Relaxed structures: P-3m1 MgBr2(0001) on Immm Sr2PdO3(101)

4 cells of MgBr2(0001) on 2 of Sr2PdO3(101), with [11-20] along [010]; the film is strained by +4.4% and +0.1% in the plane and −1.3% along its normal. The learned potential PET-MAD placed the film on the substrate, for up to three pairs of terminations. DFT then relaxed up to 6 Å on each side of the interface, with the rest of the substrate held and the rest of the film rigid, and the same atoms of each slab alone.

The interface (24 Br, 12 Mg, 42 O, 14 Pd and 28 Sr atoms), relaxed in r2SCAN+rVV10:
120
Lattice="3.9924 0 0 0 13.2548 0 0 0 53.76" pbc="T T F"
Sr 0.002 1.306 6.684
Sr 1.999 7.934 6.684
O 0.006 3.559 7.308
O 2.002 10.187 7.308
Pd 0.001 5.551 7.583
Pd 1.998 12.178 7.583
O 1.997 5.752 7.786
O 0 12.379 7.786
O 1.997 0.999 8.041
O 0.001 7.626 8.041
Sr 1.999 3.42 8.829
Sr 0.003 10.047 8.829
Sr 0 0.325 9.933
Sr 1.996 6.952 9.933
O 0.002 2.681 10.599
O 1.998 9.309 10.599
O 1.997 4.727 11.033
O 0 11.355 11.033
Pd 0.001 4.637 11.155
Pd 1.997 11.265 11.155
O 1.996 0.018 11.625
O 0 6.645 11.625
Sr 1.996 2.391 12.278
Sr 0 9.018 12.278
Sr 1.996 6.014 13.276
Sr 0 12.642 13.276
O 0 1.76 13.929
O 1.996 8.388 13.929
Pd 0 3.736 14.473
O 1.996 3.736 14.473
O 0 10.363 14.473
Pd 1.996 10.363 14.473
O 0 5.711 15.017
O 1.996 12.338 15.017
Sr 1.996 1.457 15.67
Sr 0 8.084 15.67
Sr 1.996 5.081 16.668
Sr 0 11.708 16.668
O 0 0.826 17.321
O 1.996 7.454 17.321
Pd 0 2.802 17.865
O 1.996 2.802 17.865
O 0 9.429 17.865
Pd 1.996 9.429 17.865
O 0 4.777 18.409
O 1.996 11.405 18.409
Sr 1.996 0.523 19.062
Sr 0 7.15 19.062
Sr 1.996 4.147 20.06
Sr 0 10.774 20.06
O 1.996 6.52 20.713
O 0 13.147 20.713
Pd 0 1.868 21.257
O 1.996 1.868 21.257
O 0 8.495 21.257
Pd 1.996 8.495 21.257
O 0 3.843 21.801
O 1.996 10.471 21.801
Sr 0 6.216 22.455
Sr 1.996 12.844 22.455
Sr 1.996 3.213 23.452
Sr 0 9.84 23.452
O 1.996 5.593 24.148
O 0 12.221 24.146
O 1.996 0.937 24.555
O 0 7.552 24.573
Pd 0 0.956 24.701
Pd 1.996 7.585 24.687
O 0 2.931 25.195
O 1.996 9.559 25.178
Sr 0 5.298 25.792
Sr 1.996 11.925 25.777
Sr 1.995 2.23 26.926
Sr 3.992 8.848 26.919
O 1.995 4.64 27.704
O 3.992 11.27 27.676
O 3.991 6.54 27.902
O 1.996 13.173 27.88
Pd 3.992 0.083 28.155
Pd 1.995 6.706 28.184
O 3.991 2.075 28.472
O 1.995 8.709 28.453
Sr 3.991 4.332 29.03
Sr 1.996 10.975 29
Br 1.981 2.88 31.684
Br 3.976 6.203 31.831
Br 3.976 12.716 31.786
Br 1.978 9.45 31.916
Mg 3.977 1.745 33.143
Mg 1.98 5.058 33.265
Mg 3.975 8.371 33.378
Mg 1.979 11.679 33.353
Br 1.98 0.7 34.676
Br 3.976 3.921 34.697
Br 1.979 7.242 34.81
Br 3.975 10.597 34.837
Br 1.98 2.928 38.01
Br 3.976 6.242 38.01
Br 1.98 9.555 38.01
Br 3.976 12.869 38.01
Mg 3.977 1.825 39.478
Mg 1.981 5.138 39.478
Mg 3.977 8.452 39.478
Mg 1.981 11.766 39.478
Br 1.981 0.719 40.946
Br 3.978 4.033 40.946
Br 1.981 7.347 40.946
Br 3.978 10.66 40.946
Br 1.975 2.956 44.194
Br 3.971 6.27 44.194
Br 1.975 9.584 44.194
Br 3.971 12.898 44.194
Mg 3.969 1.857 45.661
Mg 1.973 5.171 45.661
Mg 3.969 8.484 45.661
Mg 1.973 11.798 45.661
Br 1.976 0.755 47.138
Br 3.972 4.069 47.138
Br 1.976 7.383 47.138
Br 3.972 10.696 47.138

The slab of Immm Sr2PdO3(101) alone (42 O, 14 Pd and 28 Sr atoms), relaxed in r2SCAN+rVV10:
84
Lattice="3.9924 0 0 0 13.2548 0 0 0 35.84" pbc="T T F"
Sr 0.002 1.306 6.739
Sr 1.999 7.934 6.739
O 0.006 3.559 7.363
O 2.002 10.187 7.363
Pd 0.001 5.551 7.637
Pd 1.998 12.178 7.637
O 1.997 5.752 7.841
O 0 12.379 7.841
O 1.997 0.999 8.095
O 0.001 7.626 8.095
Sr 1.999 3.42 8.883
Sr 0.003 10.047 8.883
Sr 0 0.325 9.987
Sr 1.996 6.952 9.987
O 0.002 2.681 10.654
O 1.998 9.309 10.654
O 1.997 4.727 11.087
O 0 11.355 11.087
Pd 0.001 4.637 11.21
Pd 1.997 11.265 11.21
O 1.996 0.018 11.679
O 0 6.645 11.679
Sr 1.996 2.391 12.333
Sr 0 9.018 12.333
Sr 1.996 6.014 13.33
Sr 0 12.642 13.33
O 0 1.76 13.984
O 1.996 8.388 13.984
Pd 0 3.736 14.528
O 1.996 3.736 14.528
O 0 10.363 14.528
Pd 1.996 10.363 14.528
O 0 5.711 15.071
O 1.996 12.338 15.071
Sr 1.996 1.457 15.725
Sr 0 8.084 15.725
Sr 1.996 5.081 16.723
Sr 0 11.708 16.723
O 0 0.826 17.376
O 1.996 7.454 17.376
Pd 0 2.802 17.92
O 1.996 2.802 17.92
O 0 9.429 17.92
Pd 1.996 9.429 17.92
O 0 4.777 18.464
O 1.996 11.405 18.464
Sr 1.996 0.523 19.117
Sr 0 7.15 19.117
Sr 1.996 4.147 20.115
Sr 0 10.774 20.115
O 1.996 6.52 20.768
O 0 13.147 20.768
Pd 0 1.868 21.312
O 1.996 1.868 21.312
O 0 8.495 21.312
Pd 1.996 8.495 21.312
O 0 3.843 21.856
O 1.996 10.471 21.856
Sr 0 6.216 22.509
Sr 1.996 12.844 22.509
Sr 1.996 3.213 23.507
Sr 0 9.84 23.507
O 1.997 5.587 24.207
O 0 12.214 24.207
O 1.996 0.936 24.617
O 0 7.564 24.617
Pd 0 0.947 24.754
Pd 1.996 7.574 24.754
O 0.001 2.928 25.237
O 1.997 9.555 25.237
Sr 0 5.29 25.837
Sr 1.997 11.918 25.837
Sr 1.997 2.213 26.97
Sr 0.001 8.841 26.97
O 1.997 4.624 27.766
O 0.001 11.251 27.766
O 0.001 6.522 27.951
O 1.997 13.15 27.951
Pd 0.001 0.068 28.226
Pd 1.997 6.695 28.226
O 0.001 2.069 28.494
O 1.997 8.697 28.494
Sr 0.001 4.322 29.082
Sr 1.997 10.949 29.082

The strained slab of P-3m1 MgBr2(0001) alone (24 Br and 12 Mg atoms), relaxed in r2SCAN+rVV10:
36
Lattice="3.9924 0 0 0 13.2548 0 0 0 28.8" pbc="T T F"
Br 1.979 2.886 6.749
Br 3.978 6.202 6.75
Br 1.983 9.514 6.75
Br 3.974 12.825 6.75
Mg 3.973 1.786 8.225
Mg 1.98 5.101 8.224
Mg 3.976 8.415 8.226
Mg 1.976 11.727 8.226
Br 1.979 0.683 9.692
Br 3.978 3.999 9.691
Br 1.983 7.311 9.693
Br 3.974 10.626 9.695
Br 1.981 2.938 12.923
Br 3.977 6.251 12.923
Br 1.981 9.565 12.923
Br 3.977 12.879 12.923
Mg 3.979 1.834 14.391
Mg 1.983 5.148 14.391
Mg 3.979 8.462 14.391
Mg 1.983 11.775 14.391
Br 1.983 0.729 15.858
Br 3.979 4.043 15.858
Br 1.983 7.356 15.858
Br 3.979 10.67 15.858
Br 1.976 2.966 19.106
Br 3.973 6.28 19.106
Br 1.976 9.594 19.106
Br 3.973 12.907 19.106
Mg 3.971 1.867 20.574
Mg 1.975 5.18 20.574
Mg 3.971 8.494 20.574
Mg 1.975 11.808 20.574
Br 1.978 0.765 22.051
Br 3.974 4.079 22.051
Br 1.978 7.392 22.051
Br 3.974 10.706 22.051
